Relaxed structures: C2/m HgCdO2(100) on F-43m ScPtSb(110)

4 cells of HgCdO2(100) on 3 of ScPtSb(110), with [001] along [001]; the film is strained by −2.0% and −2.9% in the plane and +3.1% along its normal. The learned potential PET-MAD placed the film on the substrate, for up to three pairs of terminations. DFT then relaxed up to 6 Å on each side of the interface, with the rest of the substrate held and the rest of the film rigid, and the same atoms of each slab alone.

The interface (32 Cd, 32 Hg, 64 O, 30 Pt, 30 Sb and 30 Sc atoms), relaxed in r2SCAN+rVV10:
218
Lattice="0 6.3384 0 -13.4459 0 0 0 0 60.48" pbc="T T F"
Sb -11.202 6.236 7.932
Sb -6.72 6.236 7.932
Sb -2.238 6.236 7.932
Sc -11.202 3.084 8.212
Sc -6.72 3.084 8.212
Sc -2.238 3.084 8.212
Pt -13.444 1.497 8.295
Pt -8.963 1.497 8.295
Pt -4.481 1.497 8.295
Sc -8.963 6.318 10.345
Sc -4.481 6.318 10.345
Sc 0.001 6.318 10.345
Sb -8.964 3.183 10.364
Sb -4.482 3.183 10.364
Sb 0 3.183 10.364
Pt -11.208 4.739 10.361
Pt -6.726 4.739 10.361
Pt -2.244 4.739 10.361
Sb -11.205 0 12.596
Sb -6.723 0 12.596
Sb -2.241 0 12.596
Pt -8.964 1.585 12.596
Pt -4.482 1.585 12.596
Pt 0 1.585 12.596
Sc -11.205 3.169 12.596
Sc -6.723 3.169 12.596
Sc -2.241 3.169 12.596
Sc -8.964 0 14.837
Sc -4.482 0 14.837
Sc 0 0 14.837
Sb -8.964 3.169 14.837
Sb -4.482 3.169 14.837
Sb 0 3.169 14.837
Pt -11.205 4.754 14.837
Pt -6.723 4.754 14.837
Pt -2.241 4.754 14.837
Sb -11.205 0 17.078
Sb -6.723 0 17.078
Sb -2.241 0 17.078
Pt -8.964 1.585 17.078
Pt -4.482 1.585 17.078
Pt 0 1.585 17.078
Sc -11.205 3.169 17.078
Sc -6.723 3.169 17.078
Sc -2.241 3.169 17.078
Sc -8.964 0 19.319
Sc -4.482 0 19.319
Sc 0 0 19.319
Sb -8.964 3.169 19.319
Sb -4.482 3.169 19.319
Sb 0 3.169 19.319
Pt -11.205 4.754 19.319
Pt -6.723 4.754 19.319
Pt -2.241 4.754 19.319
Sb -11.205 0 21.56
Sb -6.723 0 21.56
Sb -2.241 0 21.56
Pt -8.964 1.585 21.56
Pt -4.482 1.585 21.56
Pt 0 1.585 21.56
Sc -11.205 3.169 21.56
Sc -6.723 3.169 21.56
Sc -2.241 3.169 21.56
Sc -8.963 0.009 23.81
Sb -8.963 3.178 23.793
Sb -4.482 3.171 23.791
Sb 0.001 3.171 23.791
Pt -11.202 4.763 23.786
Pt -6.725 4.763 23.785
Pt -2.24 4.753 23.795
Sc -13.442 6.331 23.8
Sc -4.485 6.331 23.8
Sb -11.178 0.04 26.029
Sb -6.748 0.04 26.028
Pt -8.963 1.597 26.029
Pt -4.47 1.557 25.998
Pt -0.009 1.557 25.998
Sc -2.24 3.138 26.04
Sc -11.217 3.16 26.025
Sc -6.709 3.16 26.025
Sb -2.24 6.337 26.045
Pt -2.24 4.611 28.105
Pt -11.226 4.7 28.051
Pt -6.698 4.7 28.05
Sb -13.383 3.07 28.336
Sb -4.542 3.071 28.336
Sb -8.962 3.22 28.297
Sc -4.461 6.262 28.277
Sc -0.018 6.261 28.276
Sc -8.96 0.162 28.552
O -10.448 0.391 29.977
O -7.469 0.392 29.974
O -3.962 0.243 30.189
O -0.507 0.241 30.191
Hg -10.69 4.881 30.885
Hg -7.225 4.883 30.884
Cd -12.284 1.689 30.956
Cd -5.629 1.691 30.956
Hg -3.839 4.697 31.027
Hg -0.627 4.696 31.03
Cd -2.234 1.514 31.057
Cd -8.956 1.893 31.091
O -3.852 2.858 31.83
O -0.614 2.856 31.831
O -10.742 3.081 31.814
O -7.172 3.083 31.814
O -12.264 0.791 33.059
O -5.648 0.793 33.059
O -8.956 0.884 33.107
O -2.234 0.714 33.162
Hg -2.234 5.227 33.939
Hg -12.297 5.303 33.864
Hg -5.615 5.304 33.863
Hg -8.956 5.369 33.864
Cd -3.929 2.082 33.971
Cd -0.537 2.082 33.971
Cd -10.65 2.179 33.976
Cd -7.263 2.179 33.976
O -2.233 3.42 34.725
O -12.34 3.51 34.716
O -5.573 3.511 34.716
O -8.956 3.558 34.691
O -10.637 1.36 36.13
O -7.275 1.36 36.13
O -3.914 1.36 36.13
O -0.552 1.36 36.13
Cd -12.318 2.701 36.894
Cd -8.956 2.701 36.894
Cd -5.595 2.701 36.894
Cd -2.233 2.701 36.894
Hg -10.638 5.87 36.893
Hg -7.276 5.87 36.893
Hg -3.915 5.87 36.893
Hg -0.553 5.87 36.893
O -10.637 4.044 37.658
O -7.275 4.044 37.658
O -3.914 4.044 37.658
O -0.552 4.044 37.658
O -12.317 2.096 39.133
O -8.956 2.096 39.133
O -5.595 2.096 39.133
O -2.233 2.096 39.133
Hg -12.319 0.269 39.896
Hg -8.957 0.269 39.896
Hg -5.596 0.269 39.896
Hg -2.234 0.269 39.896
Cd -10.637 3.438 39.897
Cd -7.276 3.438 39.897
Cd -3.914 3.438 39.897
Cd -0.552 3.438 39.897
O -12.317 4.781 40.662
O -8.956 4.781 40.662
O -5.595 4.781 40.662
O -2.233 4.781 40.662
O -10.637 2.833 42.136
O -7.275 2.833 42.136
O -3.914 2.833 42.136
O -0.552 2.833 42.136
Hg -10.638 1.006 42.899
Hg -7.276 1.006 42.899
Hg -3.915 1.006 42.899
Hg -0.553 1.006 42.899
Cd -12.318 4.175 42.901
Cd -8.956 4.175 42.901
Cd -5.595 4.175 42.901
Cd -2.233 4.175 42.901
O -10.637 5.518 43.665
O -7.275 5.518 43.665
O -3.914 5.518 43.665
O -0.552 5.518 43.665
O -12.317 3.57 45.139
O -8.956 3.57 45.139
O -5.595 3.57 45.139
O -2.233 3.57 45.139
Hg -12.319 1.743 45.902
Hg -8.957 1.743 45.902
Hg -5.596 1.743 45.902
Hg -2.234 1.743 45.902
Cd -10.637 4.912 45.904
Cd -7.276 4.912 45.904
Cd -3.914 4.912 45.904
Cd -0.552 4.912 45.904
O -12.317 6.254 46.668
O -8.956 6.254 46.668
O -5.595 6.254 46.668
O -2.233 6.254 46.668
O -10.638 4.188 48.11
O -7.277 4.188 48.11
O -3.915 4.188 48.11
O -0.554 4.188 48.11
Hg -10.636 2.364 48.832
Hg -7.274 2.364 48.832
Hg -3.913 2.364 48.832
Hg -0.552 2.364 48.832
Cd -12.318 5.516 48.89
Cd -8.956 5.516 48.89
Cd -5.595 5.516 48.89
Cd -2.233 5.516 48.89
O -10.635 0.545 49.563
O -7.274 0.545 49.563
O -3.912 0.545 49.563
O -0.551 0.545 49.563
O -12.318 4.919 51.193
O -8.956 4.919 51.193
O -5.595 4.919 51.193
O -2.233 4.919 51.193
Cd -10.636 0.013 51.778
Cd -7.275 0.013 51.778
Cd -3.913 0.013 51.778
Cd -0.552 0.013 51.778
Hg -12.316 3.061 51.87
Hg -8.954 3.061 51.87
Hg -5.593 3.061 51.87
Hg -2.232 3.061 51.87
O -12.316 1.221 52.539
O -8.954 1.221 52.539
O -5.593 1.221 52.539
O -2.232 1.221 52.539

The strained slab of C2/m HgCdO2(100) alone (32 Cd, 32 Hg and 64 O atoms), relaxed in r2SCAN+rVV10:
128
Lattice="0 6.3384 0 -13.4459 0 0 0 0 35.84" pbc="T T F"
O -10.635 0.184 6.77
O -7.273 0.184 6.77
O -3.912 0.184 6.77
O -0.55 0.184 6.77
Cd -12.315 1.386 7.538
Cd -8.954 1.386 7.538
Cd -5.592 1.386 7.538
Cd -2.231 1.386 7.538
Hg -10.634 4.685 7.457
Hg -7.273 4.685 7.457
Hg -3.911 4.685 7.457
Hg -0.55 4.685 7.457
O -10.634 2.816 8.126
O -7.273 2.816 8.126
O -3.912 2.816 8.126
O -0.55 2.816 8.126
O -12.318 0.848 9.749
O -8.956 0.848 9.749
O -5.595 0.848 9.749
O -2.234 0.848 9.749
Cd -10.637 2.207 10.43
Cd -7.276 2.207 10.43
Cd -3.914 2.207 10.43
Cd -0.553 2.207 10.43
Hg -12.318 5.363 10.485
Hg -8.956 5.363 10.485
Hg -5.595 5.363 10.485
Hg -2.234 5.363 10.485
O -12.318 3.532 11.209
O -8.957 3.532 11.209
O -5.595 3.532 11.209
O -2.234 3.532 11.209
O -10.64 1.463 12.647
O -7.279 1.463 12.647
O -3.917 1.463 12.647
O -0.556 1.463 12.647
Cd -12.321 2.804 13.412
Cd -8.96 2.804 13.412
Cd -5.598 2.804 13.412
Cd -2.237 2.804 13.412
Hg -10.641 5.974 13.411
Hg -7.28 5.974 13.411
Hg -3.919 5.974 13.411
Hg -0.557 5.974 13.411
O -10.64 4.147 14.176
O -7.279 4.147 14.176
O -3.917 4.147 14.176
O -0.556 4.147 14.176
O -12.321 2.2 15.651
O -8.96 2.2 15.651
O -5.598 2.2 15.651
O -2.237 2.2 15.651
Hg -12.322 0.372 16.414
Hg -8.961 0.372 16.414
Hg -5.599 0.372 16.414
Hg -2.238 0.372 16.414
Cd -10.64 3.541 16.415
Cd -7.279 3.541 16.415
Cd -3.918 3.541 16.415
Cd -0.556 3.541 16.415
O -12.321 4.884 17.18
O -8.96 4.884 17.18
O -5.598 4.884 17.18
O -2.237 4.884 17.18
O -10.64 2.937 18.654
O -7.279 2.937 18.654
O -3.917 2.937 18.654
O -0.556 2.937 18.654
Hg -10.641 1.109 19.417
Hg -7.28 1.109 19.417
Hg -3.919 1.109 19.417
Hg -0.557 1.109 19.417
Cd -12.321 4.278 19.419
Cd -8.96 4.278 19.419
Cd -5.598 4.278 19.419
Cd -2.237 4.278 19.419
O -10.64 5.621 20.183
O -7.279 5.621 20.183
O -3.917 5.621 20.183
O -0.556 5.621 20.183
O -12.321 3.673 21.657
O -8.96 3.673 21.657
O -5.598 3.673 21.657
O -2.237 3.673 21.657
Hg -12.322 1.846 22.42
Hg -8.961 1.846 22.42
Hg -5.599 1.846 22.42
Hg -2.238 1.846 22.42
Cd -10.64 5.015 22.422
Cd -7.279 5.015 22.422
Cd -3.918 5.015 22.422
Cd -0.556 5.015 22.422
O -12.321 0.019 23.186
O -8.96 0.019 23.186
O -5.598 0.019 23.186
O -2.237 0.019 23.186
O -10.642 4.291 24.628
O -7.28 4.291 24.628
O -3.919 4.291 24.628
O -0.557 4.291 24.628
Hg -10.64 2.467 25.35
Hg -7.278 2.467 25.35
Hg -3.917 2.467 25.35
Hg -0.555 2.467 25.35
Cd -12.321 5.619 25.408
Cd -8.96 5.619 25.408
Cd -5.598 5.619 25.408
Cd -2.237 5.619 25.408
O -10.639 0.648 26.08
O -7.277 0.648 26.08
O -3.916 0.648 26.08
O -0.554 0.648 26.08
O -12.321 5.022 27.711
O -8.96 5.022 27.711
O -5.598 5.022 27.711
O -2.237 5.022 27.711
Cd -10.64 0.116 28.296
Cd -7.278 0.116 28.296
Cd -3.917 0.116 28.296
Cd -0.555 0.116 28.296
Hg -12.32 3.164 28.387
Hg -8.958 3.164 28.387
Hg -5.597 3.164 28.387
Hg -2.235 3.164 28.387
O -12.319 1.324 29.057
O -8.958 1.324 29.057
O -5.597 1.324 29.057
O -2.235 1.324 29.057
